Relaxed structures from a DFT study of the asymmetric 8.9° tilt grain boundary about [111], (0 1 -1)/(1 5 -6) in fcc Rh

They can include metastable forms and reference structures, such as a clean host or a free molecule. Learned potentials proposed many of the starting structures, and made any amorphous part.

A form of the boundary (Rh403), relaxed in r2SCAN:
403
Lattice="6.5829 0 0.0014 2.1943 17.1727 -0.0033 2.2038 2.1951 49.3282" pbc="T T T"
Rh 3.291 0 0
Rh 1.112 1.573 0.019
Rh 5.508 3.139 0.032
Rh 3.313 4.699 0.03
Rh 1.112 6.255 0.02
Rh 5.491 7.809 0.006
Rh 3.297 9.352 -0.006
Rh 5.494 0.789 1.333
Rh 5.473 10.138 1.338
Rh 3.271 11.693 1.322
Rh 7.657 13.252 1.31
Rh 5.467 14.817 1.306
Rh 3.285 16.388 1.315
Rh 3.314 2.361 1.368
Rh 1.122 3.922 1.377
Rh 5.504 5.477 1.376
Rh 3.301 7.03 1.366
Rh 7.678 8.584 1.352
Rh 3.269 14.033 2.64
Rh 7.666 15.601 2.632
Rh 5.489 17.178 2.648
Rh 1.117 1.579 2.67
Rh 5.513 3.147 2.718
Rh 3.316 4.702 2.73
Rh 1.111 6.256 2.725
Rh 5.488 7.805 2.712
Rh 3.281 9.356 2.698
Rh 7.66 10.911 2.678
Rh 5.461 12.471 2.659
Rh 5.498 0.794 3.974
Rh 5.467 10.13 4.04
Rh 3.266 11.684 4.012
Rh 7.656 13.248 3.984
Rh 5.466 14.815 3.963
Rh 3.285 16.39 3.955
Rh 3.322 2.373 4.053
Rh 1.128 3.934 4.077
Rh 5.506 5.484 4.087
Rh 3.298 7.031 4.079
Rh 7.673 8.58 4.059
Rh 1.119 1.584 5.308
Rh 5.458 12.463 5.339
Rh 3.266 14.027 5.3
Rh 7.661 15.596 5.271
Rh 5.489 17.18 5.279
Rh 5.522 3.166 5.419
Rh 3.321 4.718 5.448
Rh 1.113 6.264 5.445
Rh 5.485 7.806 5.43
Rh 3.277 9.349 5.409
Rh 7.655 10.9 5.376
Rh 5.493 0.796 6.586
Rh 7.653 13.241 6.65
Rh 5.458 14.808 6.604
Rh 3.278 16.385 6.573
Rh 3.335 2.4 6.745
Rh 5.463 10.122 6.749
Rh 3.263 11.671 6.699
Rh 1.139 3.956 6.79
Rh 5.514 5.499 6.813
Rh 3.3 7.038 6.811
Rh 7.67 8.577 6.786
Rh 1.121 1.586 7.906
Rh 3.263 14.018 7.947
Rh 7.656 15.594 7.891
Rh 5.481 17.181 7.878
Rh 5.455 12.46 8.016
Rh 3.274 9.346 8.141
Rh 7.654 10.899 8.076
Rh 5.544 3.206 8.156
Rh 3.328 4.734 8.191
Rh 7.699 6.279 8.192
Rh 5.482 7.811 8.181
Rh 5.46 0.782 9.152
Rh 5.459 14.814 9.23
Rh 3.272 16.385 9.166
Rh 7.652 13.251 9.308
Rh 3.265 11.686 9.389
Rh 3.358 2.445 9.515
Rh 7.669 8.583 9.549
Rh 5.468 10.134 9.471
Rh 1.159 4.001 9.581
Rh 5.51 5.523 9.571
Rh 3.295 7.044 9.596
Rh 1.048 1.555 10.414
Rh 5.452 17.18 10.438
Rh 7.654 15.624 10.498
Rh 3.265 14.057 10.585
Rh 5.461 12.506 10.686
Rh 7.66 10.949 10.78
Rh 3.279 9.386 10.885
Rh 5.599 3.308 10.985
Rh 3.331 4.739 10.999
Rh 7.688 6.29 11.013
Rh 5.477 7.822 10.98
Rh 5.435 0.837 11.673
Rh 3.258 16.448 11.75
Rh 5.453 14.905 11.851
Rh 7.655 13.35 11.959
Rh 3.272 11.79 12.07
Rh 5.472 10.24 12.186
Rh 7.669 8.677 12.306
Rh 3.293 7.101 12.426
Rh 5.512 5.532 12.539
Rh 1.221 4.208 12.634
Rh 1.173 1.718 12.841
Rh 3.663 2.765 12.751
Rh 5.438 17.347 12.962
Rh 7.641 15.773 13.094
Rh 3.267 14.21 13.219
Rh 5.464 12.672 13.345
Rh 7.66 11.132 13.474
Rh 3.28 9.575 13.606
Rh 5.478 8.018 13.745
Rh 7.686 6.498 13.944
Rh 5.433 1.045 14.135
Rh 3.326 4.971 14.205
Rh 3.256 16.666 14.311
Rh 5.606 3.583 14.421
Rh 5.45 15.131 14.458
Rh 7.651 13.585 14.603
Rh 3.267 12.04 14.748
Rh 5.469 10.508 14.897
Rh 7.669 8.975 15.05
Rh 3.295 7.457 15.237
Rh 1.049 1.954 15.269
Rh 5.509 5.968 15.505
Rh 5.45 17.605 15.487
Rh 7.742 4.481 15.738
Rh 7.65 16.067 15.679
Rh 3.258 14.515 15.847
Rh 5.454 12.985 16.003
Rh 3.356 2.964 16.054
Rh 7.655 11.457 16.171
Rh 3.275 9.93 16.339
Rh 5.484 8.425 16.531
Rh 5.46 1.396 16.641
Rh 7.701 6.927 16.762
Rh 3.269 17.031 16.876
Rh 3.331 5.417 17.001
Rh 5.454 15.484 17.065
Rh 7.646 13.947 17.246
Rh 5.547 3.924 17.273
Rh 3.261 12.411 17.428
Rh 5.465 10.896 17.611
Rh 1.123 2.382 17.755
Rh 7.673 9.385 17.805
Rh 3.288 0.845 18.025
Rh 3.304 7.878 18.018
Rh 5.518 6.376 18.252
Rh 7.655 16.463 18.268
Rh 7.727 4.872 18.516
Rh 3.26 14.918 18.469
Rh 5.453 13.39 18.66
Rh 3.339 3.357 18.8
Rh 7.654 11.861 18.862
Rh 3.279 10.345 19.061
Rh 5.499 1.817 19.187
Rh 5.49 8.838 19.275
Rh 3.281 17.445 19.448
Rh 7.701 7.332 19.498
Rh 3.328 5.823 19.733
Rh 5.46 15.902 19.671
Rh 7.653 14.367 19.885
Rh 5.529 4.312 19.999
Rh 3.265 12.831 20.097
Rh 7.709 2.784 20.341
Rh 5.469 11.315 20.305
Rh 7.677 9.802 20.521
Rh 3.302 1.25 20.608
Rh 3.305 8.289 20.737
Rh 7.666 16.879 20.869
Rh 5.514 6.779 20.968
Rh 3.27 15.344 21.093
Rh 7.719 5.268 21.216
Rh 5.461 13.814 21.313
Rh 3.331 3.749 21.476
Rh 7.66 12.287 21.537
Rh 5.509 2.221 21.787
Rh 3.283 10.768 21.756
Rh 5.492 9.255 21.977
Rh 3.294 17.857 22.048
Rh 7.702 7.743 22.202
Rh 5.473 16.32 22.29
Rh 3.325 6.227 22.436
Rh 7.66 14.788 22.527
Rh 5.525 4.712 22.685
Rh 3.271 13.26 22.757
Rh 7.713 3.189 22.965
Rh 5.473 11.742 22.984
Rh 3.309 1.658 23.22
Rh 7.68 10.224 23.211
Rh 3.307 8.708 23.431
Rh 7.676 17.291 23.485
Rh 5.514 7.193 23.663
Rh 3.276 15.759 23.727
Rh 7.718 5.678 23.901
Rh 5.466 14.234 23.971
Rh 3.33 4.156 24.144
Rh 7.666 12.713 24.209
Rh 5.513 2.627 24.41
Rh 3.287 11.193 24.438
Rh 5.496 9.678 24.664
Rh 3.302 18.265 24.661
Rh 7.705 8.163 24.89
Rh 5.479 16.73 24.918
Rh 3.326 6.644 25.119
Rh 7.662 15.201 25.184
Rh 5.526 5.123 25.357
Rh 3.274 13.679 25.428
Rh 7.715 3.597 25.601
Rh 5.478 12.164 25.665
Rh 3.315 2.066 25.843
Rh 7.685 10.649 25.897
Rh 3.312 9.133 26.117
Rh 7.683 17.698 26.108
Rh 5.518 7.615 26.344
Rh 3.279 16.168 26.363
Rh 7.721 6.097 26.571
Rh 5.467 14.644 26.643
Rh 3.332 4.569 26.801
Rh 7.666 13.13 26.893
Rh 5.519 3.037 27.039
Rh 3.29 11.614 27.126
Rh 7.698 1.5 27.28
Rh 5.5 10.102 27.352
Rh 5.483 17.136 27.541
Rh 7.709 8.588 27.572
Rh 3.332 7.07 27.791
Rh 7.661 15.607 27.853
Rh 5.531 5.543 28.015
Rh 3.273 14.089 28.112
Rh 7.722 4.013 28.235
Rh 5.478 12.578 28.36
Rh 3.326 2.478 28.459
Rh 7.687 11.068 28.591
Rh 7.69 18.107 28.72
Rh 3.314 9.555 28.808
Rh 5.523 8.042 29.023
Rh 3.282 16.573 28.987
Rh 7.727 6.525 29.231
Rh 5.463 15.045 29.329
Rh 3.338 4.99 29.444
Rh 7.664 13.534 29.595
Rh 5.532 3.455 29.657
Rh 3.291 12.025 29.83
Rh 7.711 1.912 29.88
Rh 5.502 10.519 30.053
Rh 5.493 17.54 30.141
Rh 7.712 9.012 30.267
Rh 3.338 7.495 30.467
Rh 7.653 15.999 30.528
Rh 5.539 5.966 30.668
Rh 3.265 14.485 30.812
Rh 7.732 4.438 30.86
Rh 3.337 2.894 31.06
Rh 5.474 12.981 31.076
Rh 7.688 11.479 31.311
Rh 7.703 18.512 31.303
Rh 3.319 9.972 31.523
Rh 9.869 16.974 31.573
Rh 5.527 8.461 31.717
Rh 7.731 6.946 31.9
Rh 3.346 5.409 32.083
Rh 5.445 15.433 32.055
Rh 5.537 3.873 32.263
Rh 7.66 13.94 32.328
Rh 7.723 2.326 32.453
Rh 3.291 12.43 32.566
Rh 5.531 17.961 32.687
Rh 5.508 10.932 32.797
Rh 7.717 9.427 32.989
Rh 3.337 7.9 33.157
Rh 5.537 6.372 33.326
Rh 7.636 16.393 33.274
Rh 7.734 4.842 33.481
Rh 3.342 3.29 33.649
Rh 3.249 14.875 33.59
Rh 5.542 1.752 33.841
Rh 5.482 13.388 33.823
Rh 7.697 11.9 34.091
Rh 9.942 17.402 34.059
Rh 3.323 10.382 34.278
Rh 5.523 8.849 34.431
Rh 7.725 7.317 34.58
Rh 3.341 5.772 34.725
Rh 5.542 4.225 34.87
Rh 5.386 15.773 34.907
Rh 7.736 2.691 35.017
Rh 7.666 14.386 35.123
Rh 5.559 18.312 35.193
Rh 3.305 12.859 35.384
Rh 5.514 11.339 35.583
Rh 7.712 9.781 35.722
Rh 3.332 8.225 35.854
Rh 5.528 6.685 35.983
Rh 7.725 5.147 36.109
Rh 3.351 3.584 36.234
Rh 5.553 2.01 36.367
Rh 9.818 17.638 36.487
Rh 7.329 16.592 36.578
Rh 9.77 15.149 36.695
Rh 5.48 13.825 36.789
Rh 7.699 12.256 36.902
Rh 3.323 10.68 37.022
Rh 5.519 9.117 37.142
Rh 7.72 7.566 37.258
Rh 3.337 6.007 37.37
Rh 5.539 4.452 37.478
Rh 7.734 2.909 37.578
Rh 5.557 18.52 37.655
Rh 5.514 11.535 38.348
Rh 3.304 13.067 38.315
Rh 7.661 14.617 38.33
Rh 5.393 16.049 38.343
Rh 7.713 9.971 38.443
Rh 3.332 8.408 38.548
Rh 5.531 6.851 38.642
Rh 7.727 5.3 38.743
Rh 3.338 3.733 38.83
Rh 5.54 2.177 38.89
Rh 9.944 17.802 38.914
Rh 7.697 12.313 39.732
Rh 9.833 15.355 39.748
Rh 3.323 10.774 39.779
Rh 5.482 13.834 39.757
Rh 7.634 16.912 39.813
Rh 7.726 7.671 39.939
Rh 5.524 9.223 39.858
Rh 3.34 6.105 40.02
Rh 5.532 4.543 40.098
Rh 7.72 2.971 40.162
Rh 5.532 18.575 40.176
Rh 5.51 11.546 41.147
Rh 3.292 13.078 41.137
Rh 7.664 14.623 41.138
Rh 7.717 10.01 41.187
Rh 5.448 16.151 41.172
Rh 5.536 6.897 41.312
Rh 3.338 8.458 41.252
Rh 5.511 2.176 41.45
Rh 3.336 3.763 41.437
Rh 7.729 5.339 41.381
Rh 9.871 17.771 41.422
Rh 3.322 10.779 42.542
Rh 7.691 12.319 42.517
Rh 5.478 13.857 42.515
Rh 9.853 15.401 42.538
Rh 7.729 7.686 42.629
Rh 5.528 9.235 42.58
Rh 7.657 16.957 42.583
Rh 5.534 4.549 42.724
Rh 3.339 6.116 42.679
Rh 5.499 18.561 42.742
Rh 7.714 2.971 42.755
Rh 7.715 10.008 43.919
Rh 5.507 11.551 43.899
Rh 9.879 13.093 43.883
Rh 7.67 14.639 43.88
Rh 5.469 16.191 43.909
Rh 5.502 2.177 44.049
Rh 7.725 5.33 44.029
Rh 5.534 6.893 43.989
Rh 3.337 8.457 43.952
Rh 9.872 17.772 44.02
Rh 3.33 3.761 44.057
Rh 7.694 12.326 45.25
Rh 5.486 13.873 45.242
Rh 3.336 6.109 45.344
Rh 7.726 7.673 45.316
Rh 5.524 9.226 45.288
Rh 3.319 10.777 45.269
Rh 9.864 15.423 45.251
Rh 7.67 16.984 45.275
Rh 7.706 2.967 45.373
Rh 5.526 4.542 45.365
Rh 5.494 18.563 45.355
Rh 7.711 10 46.63
Rh 5.504 11.551 46.616
Rh 9.88 13.101 46.603
Rh 7.676 14.654 46.598
Rh 5.479 16.209 46.61
Rh 5.503 2.179 46.681
Rh 3.326 3.756 46.696
Rh 7.722 5.324 46.688
Rh 5.53 6.886 46.669
Rh 3.332 8.446 46.65
Rh 9.875 17.778 46.658
Rh 7.707 2.969 48.014
Rh 5.525 4.539 48.023
Rh 3.335 6.104 48.018
Rh 7.721 7.664 48.007
Rh 5.519 9.219 47.99
Rh 3.314 10.773 47.976
Rh 7.691 12.327 47.962
Rh 5.488 13.88 47.952
Rh 9.87 15.434 47.951
Rh 7.678 16.996 47.96
Rh 5.497 18.568 47.995
Rh 9.879 13.101 49.308
Rh 7.679 14.658 49.299
Rh 5.484 16.218 49.296
Rh 9.879 17.784 49.309

A form of the boundary (Rh409), relaxed in r2SCAN:
409
Lattice="6.5829 0 -0.0024 2.1943 17.1727 -0.0037 0.0232 1.4647 50.186" pbc="T T T"
Rh 0 0 0
Rh 6.585 9.367 0.009
Rh 4.396 10.932 0.031
Rh 2.204 12.493 0.035
Rh 6.591 14.054 0.03
Rh 4.393 15.614 0.018
Rh 2.188 0.777 1.338
Rh 6.572 2.335 1.319
Rh 4.377 3.897 1.305
Rh 2.187 5.462 1.306
Rh 6.58 7.025 1.314
Rh 4.392 8.59 1.341
Rh 2.204 10.154 1.366
Rh 6.594 11.716 1.374
Rh 4.398 13.274 1.38
Rh 2.199 14.832 1.371
Rh 6.581 16.39 1.354
Rh 6.572 4.676 2.635
Rh 4.384 6.244 2.638
Rh 4.375 1.551 2.671
Rh 2.181 3.114 2.652
Rh 2.201 7.813 2.666
Rh 6.594 9.378 2.679
Rh 4.403 10.939 2.714
Rh 2.206 12.497 2.722
Rh 6.588 14.054 2.721
Rh 4.388 15.61 2.712
Rh 2.186 17.164 2.692
Rh 2.179 0.768 4.03
Rh 6.566 2.324 3.999
Rh 4.374 3.89 3.976
Rh 2.188 5.461 3.97
Rh 6.587 7.028 3.969
Rh 4.401 8.601 4.02
Rh 6.574 16.385 4.05
Rh 2.212 10.167 4.054
Rh 6.6 11.727 4.069
Rh 4.397 13.278 4.076
Rh 2.194 14.83 4.068
Rh 2.175 3.104 5.324
Rh 6.568 4.669 5.292
Rh 4.385 6.241 5.288
Rh 2.205 7.818 5.339
Rh 6.6 9.388 5.344
Rh 4.367 1.536 5.358
Rh 4.411 10.956 5.41
Rh 2.211 12.511 5.43
Rh 6.587 14.058 5.428
Rh 4.383 15.604 5.417
Rh 2.178 17.15 5.391
Rh 4.368 3.878 6.629
Rh 2.186 5.458 6.613
Rh 6.583 7.031 6.597
Rh 2.173 0.754 6.726
Rh 6.56 2.307 6.671
Rh 4.404 8.616 6.676
Rh 2.222 10.186 6.732
Rh 6.61 11.741 6.77
Rh 4.406 13.287 6.787
Rh 2.191 14.828 6.785
Rh 6.566 16.372 6.763
Rh 6.563 4.663 7.924
Rh 4.385 6.254 7.911
Rh 4.366 1.528 8.046
Rh 2.17 3.098 7.984
Rh 2.207 7.844 7.993
Rh 6.613 9.407 7.995
Rh 4.417 10.975 8.117
Rh 2.175 17.135 8.1
Rh 2.221 12.525 8.157
Rh 6.587 14.061 8.168
Rh 4.377 15.59 8.152
Rh 2.179 5.47 9.227
Rh 6.575 7.037 9.191
Rh 6.563 2.302 9.339
Rh 4.367 3.881 9.269
Rh 2.175 0.751 9.431
Rh 4.378 8.619 9.353
Rh 2.225 10.199 9.467
Rh 6.628 11.758 9.509
Rh 4.407 13.291 9.549
Rh 6.566 16.357 9.507
Rh 2.187 14.824 9.551
Rh 6.564 4.669 10.533
Rh 4.365 6.246 10.49
Rh 2.178 3.122 10.628
Rh 6.544 9.375 10.563
Rh 4.373 1.559 10.723
Rh 2.231 7.842 10.653
Rh 4.477 10.956 10.793
Rh 2.179 17.159 10.819
Rh 2.193 12.509 10.91
Rh 4.377 15.583 10.922
Rh 6.572 14.009 11.014
Rh 6.539 7.005 11.716
Rh 2.173 5.507 11.812
Rh 4.369 3.976 11.902
Rh 6.569 2.39 11.996
Rh 2.183 0.834 12.114
Rh 6.573 16.433 12.224
Rh 2.191 14.843 12.34
Rh 4.385 13.222 12.47
Rh 2.804 10.65 12.608
Rh 6.625 11.641 12.572
Rh 5.017 9.103 12.766
Rh 7.614 9.094 12.774
Rh 4.293 6.504 13.006
Rh 6.569 4.806 13.14
Rh 2.18 3.276 13.267
Rh 4.37 1.721 13.382
Rh 2.181 17.33 13.512
Rh 4.376 15.76 13.64
Rh 6.573 14.188 13.777
Rh 2.211 12.703 14.089
Rh 6.58 7.23 14.209
Rh 2.978 8.454 14.267
Rh 2.167 5.8 14.36
Rh 4.367 4.199 14.497
Rh 4.433 11.184 14.478
Rh 6.564 2.624 14.646
Rh 2.175 1.076 14.786
Rh 6.514 9.683 14.932
Rh 6.568 16.709 14.928
Rh 2.18 15.179 15.102
Rh 4.405 13.679 15.341
Rh 4.374 6.634 15.547
Rh 6.623 12.188 15.599
Rh 6.569 5.11 15.732
Rh 2.166 3.584 15.883
Rh 2.184 10.581 15.892
Rh 4.363 2.035 16.039
Rh 6.561 0.492 16.214
Rh 4.367 9.126 16.321
Rh 4.373 16.145 16.389
Rh 6.582 14.647 16.601
Rh 6.588 7.619 16.684
Rh 2.212 13.12 16.831
Rh 2.168 6.089 16.911
Rh 4.358 4.525 17.114
Rh 4.41 11.631 17.131
Rh 6.556 2.984 17.297
Rh 2.167 1.469 17.462
Rh 6.606 10.111 17.472
Rh 2.19 8.572 17.735
Rh 6.561 17.117 17.653
Rh 2.187 15.589 17.855
Rh 4.361 7.053 18.09
Rh 4.4 14.097 18.092
Rh 6.555 5.508 18.321
Rh 6.607 12.593 18.346
Rh 2.166 3.971 18.519
Rh 2.216 11.07 18.615
Rh 4.364 2.435 18.71
Rh 6.559 0.899 18.907
Rh 4.397 9.559 18.939
Rh 4.377 16.569 19.113
Rh 6.577 8.024 19.258
Rh 6.585 15.062 19.335
Rh 2.183 6.489 19.497
Rh 2.208 13.546 19.564
Rh 4.365 4.944 19.735
Rh 4.409 12.035 19.825
Rh 6.555 3.409 19.943
Rh 2.171 1.891 20.135
Rh 6.602 10.52 20.126
Rh 2.203 8.989 20.391
Rh 6.568 17.536 20.356
Rh 2.192 16.017 20.571
Rh 4.38 7.458 20.689
Rh 4.397 14.507 20.799
Rh 6.568 5.926 20.928
Rh 6.599 12.997 21.041
Rh 2.171 4.39 21.157
Rh 2.213 11.479 21.294
Rh 4.367 2.859 21.372
Rh 6.568 1.332 21.586
Rh 4.404 9.957 21.577
Rh 4.383 16.99 21.801
Rh 6.583 8.428 21.867
Rh 6.588 15.473 22.032
Rh 2.184 6.896 22.122
Rh 2.208 13.955 22.263
Rh 4.37 5.365 22.367
Rh 4.407 12.44 22.509
Rh 6.563 3.836 22.59
Rh 2.178 2.311 22.807
Rh 6.596 10.921 22.78
Rh 4.382 0.789 23.033
Rh 2.202 9.393 23.027
Rh 4.385 7.865 23.314
Rh 2.198 16.441 23.256
Rh 4.4 14.922 23.486
Rh 6.57 6.339 23.565
Rh 6.601 13.406 23.723
Rh 2.178 4.81 23.8
Rh 4.376 3.285 24.03
Rh 2.211 11.881 23.966
Rh 4.398 10.357 24.229
Rh 6.576 1.762 24.258
Rh 6.583 8.832 24.505
Rh 4.391 17.415 24.478
Rh 6.593 15.894 24.71
Rh 2.185 7.306 24.76
Rh 2.211 14.371 24.938
Rh 4.376 5.78 25.015
Rh 6.571 4.258 25.248
Rh 4.406 12.849 25.172
Rh 6.596 11.323 25.427
Rh 2.189 2.735 25.476
Rh 4.391 1.214 25.708
Rh 2.199 9.797 25.681
Rh 2.205 16.867 25.928
Rh 4.384 8.272 25.957
Rh 6.571 6.748 26.221
Rh 4.406 15.344 26.156
Rh 6.604 13.819 26.386
Rh 2.181 5.223 26.464
Rh 2.212 12.29 26.621
Rh 4.382 3.707 26.7
Rh 6.584 2.188 26.931
Rh 4.397 10.764 26.872
Rh 6.58 9.236 27.159
Rh 4.4 17.84 27.153
Rh 2.185 7.708 27.406
Rh 6.603 16.318 27.379
Rh 2.219 14.793 27.597
Rh 4.375 6.189 27.677
Rh 4.412 13.264 27.82
Rh 6.574 4.674 27.923
Rh 6.597 11.733 28.064
Rh 2.194 3.156 28.154
Rh 2.199 10.201 28.319
Rh 4.399 1.639 28.385
Rh 4.378 8.672 28.609
Rh 2.214 17.297 28.6
Rh 4.415 15.77 28.814
Rh 6.569 7.15 28.892
Rh 6.611 14.239 29.03
Rh 2.182 5.632 29.145
Rh 2.214 12.703 29.259
Rh 4.385 4.122 29.387
Rh 4.402 11.171 29.497
Rh 6.59 2.612 29.615
Rh 2.214 1.093 29.83
Rh 6.579 9.64 29.795
Rh 2.18 8.109 30.061
Rh 6.611 16.738 30.051
Rh 2.227 15.22 30.243
Rh 4.373 6.594 30.361
Rh 4.417 13.685 30.451
Rh 6.574 5.083 30.622
Rh 6.599 12.14 30.689
Rh 2.197 3.567 30.851
Rh 2.205 10.605 30.929
Rh 4.405 2.06 31.073
Rh 4.385 9.07 31.247
Rh 2.223 17.73 31.28
Rh 4.418 16.195 31.476
Rh 6.566 7.559 31.571
Rh 6.616 14.658 31.667
Rh 2.175 6.036 31.84
Rh 2.227 13.121 31.865
Rh 4.382 4.532 32.094
Rh 4.421 11.576 32.096
Rh 6.595 3.04 32.331
Rh 2.221 1.512 32.533
Rh 6.592 10.057 32.451
Rh 2.176 8.518 32.714
Rh 6.615 17.161 32.724
Rh 2.226 15.645 32.889
Rh 4.372 6.998 33.055
Rh 4.424 14.104 33.072
Rh 6.614 12.54 33.276
Rh 6.57 5.509 33.355
Rh 2.194 11.01 33.502
Rh 2.2 3.982 33.585
Rh 4.408 2.484 33.797
Rh 4.415 9.503 33.865
Rh 2.22 18.137 33.972
Rh 4.419 16.594 34.147
Rh 6.598 8.048 34.294
Rh 6.616 15.046 34.303
Rh 2.213 13.519 34.454
Rh 2.159 6.441 34.587
Rh 4.408 11.995 34.639
Rh 4.377 4.951 34.845
Rh 6.602 3.45 35.084
Rh 2.214 1.92 35.258
Rh 2.268 8.946 35.255
Rh 6.607 17.553 35.4
Rh 2.218 16.005 35.54
Rh 4.349 7.445 35.708
Rh 4.415 14.43 35.689
Rh 6.615 12.829 35.826
Rh 5.803 10.175 35.92
Rh 2.202 11.399 35.977
Rh 6.571 5.926 36.097
Rh 2.209 4.441 36.409
Rh 4.406 2.869 36.546
Rh 6.601 1.299 36.674
Rh 4.412 16.908 36.804
Rh 6.602 15.353 36.919
Rh 2.213 13.823 37.046
Rh 4.489 12.125 37.181
Rh 1.168 9.535 37.413
Rh 3.765 9.526 37.42
Rh 2.157 6.988 37.614
Rh 5.978 7.979 37.578
Rh 4.397 5.407 37.716
Rh 6.591 3.786 37.846
Rh 2.209 2.196 37.962
Rh 6.599 17.795 38.072
Rh 2.213 16.239 38.19
Rh 4.413 14.653 38.284
Rh 6.609 13.122 38.375
Rh 2.243 11.624 38.47
Rh 2.21 4.62 39.173
Rh 4.405 3.046 39.264
Rh 6.589 6.12 39.276
Rh 6.603 1.47 39.367
Rh 4.305 7.673 39.394
Rh 6.551 10.787 39.534
Rh 4.409 17.07 39.463
Rh 2.238 9.254 39.623
Rh 6.604 15.507 39.559
Rh 4.417 12.383 39.696
Rh 2.218 13.96 39.654
Rh 6.595 3.805 40.635
Rh 4.375 5.338 40.637
Rh 2.216 2.272 40.679
Rh 2.154 6.871 40.677
Rh 6.557 8.43 40.719
Rh 4.404 10.01 40.833
Rh 2.219 16.327 40.848
Rh 6.607 17.878 40.756
Rh 4.415 14.748 40.917
Rh 2.207 11.592 40.995
Rh 6.603 13.159 40.959
Rh 4.405 3.039 42.034
Rh 2.195 4.568 42.018
Rh 6.561 6.104 42.03
Rh 6.607 1.494 42.086
Rh 4.365 7.654 42.069
Rh 4.415 17.101 42.14
Rh 2.169 9.222 42.191
Rh 6.575 10.786 42.193
Rh 6.612 15.531 42.202
Rh 4.397 12.375 42.276
Rh 2.219 13.966 42.262
Rh 2.216 2.257 43.423
Rh 6.591 3.801 43.401
Rh 4.376 5.342 43.399
Rh 2.172 6.888 43.416
Rh 6.56 8.443 43.454
Rh 4.378 10.013 43.51
Rh 2.222 16.322 43.515
Rh 6.609 17.875 43.461
Rh 2.199 11.598 43.589
Rh 6.596 13.171 43.573
Rh 4.414 14.751 43.557
Rh 6.604 1.479 44.795
Rh 4.399 3.025 44.769
Rh 2.195 4.571 44.759
Rh 6.571 6.118 44.756
Rh 4.371 7.673 44.776
Rh 2.182 9.241 44.842
Rh 6.577 10.811 44.847
Rh 4.414 17.093 44.828
Rh 4.397 12.388 44.899
Rh 2.214 13.96 44.894
Rh 6.607 15.525 44.862
Rh 2.208 2.244 46.136
Rh 6.588 3.799 46.118
Rh 4.385 5.351 46.11
Rh 2.182 6.902 46.117
Rh 6.57 8.462 46.132
Rh 4.381 10.028 46.166
Rh 2.195 11.601 46.217
Rh 6.594 13.168 46.216
Rh 4.408 14.739 46.21
Rh 2.216 16.305 46.188
Rh 6.603 17.861 46.156
Rh 6.596 1.465 47.494
Rh 4.394 3.019 47.475
Rh 2.194 4.575 47.465
Rh 6.576 6.132 47.464
Rh 4.379 7.69 47.472
Rh 2.188 9.251 47.507
Rh 6.581 10.816 47.52
Rh 4.398 12.385 47.548
Rh 6.601 15.515 47.534
Rh 4.407 17.078 47.516
Rh 2.21 13.953 47.551
Rh 2.201 2.239 48.833
Rh 6.583 3.797 48.816
Rh 4.384 5.355 48.807
Rh 2.188 6.913 48.812
Rh 6.578 8.475 48.82
Rh 4.39 10.039 48.846
Rh 6.594 17.852 48.848
Rh 2.201 11.604 48.872
Rh 6.595 13.167 48.88
Rh 4.405 14.733 48.881
Rh 2.21 16.294 48.868
Rh 4.389 3.015 50.168
Rh 2.191 4.576 50.156
Rh 6.578 6.136 50.151
Rh 4.386 7.697 50.155
Rh 2.197 9.262 50.177
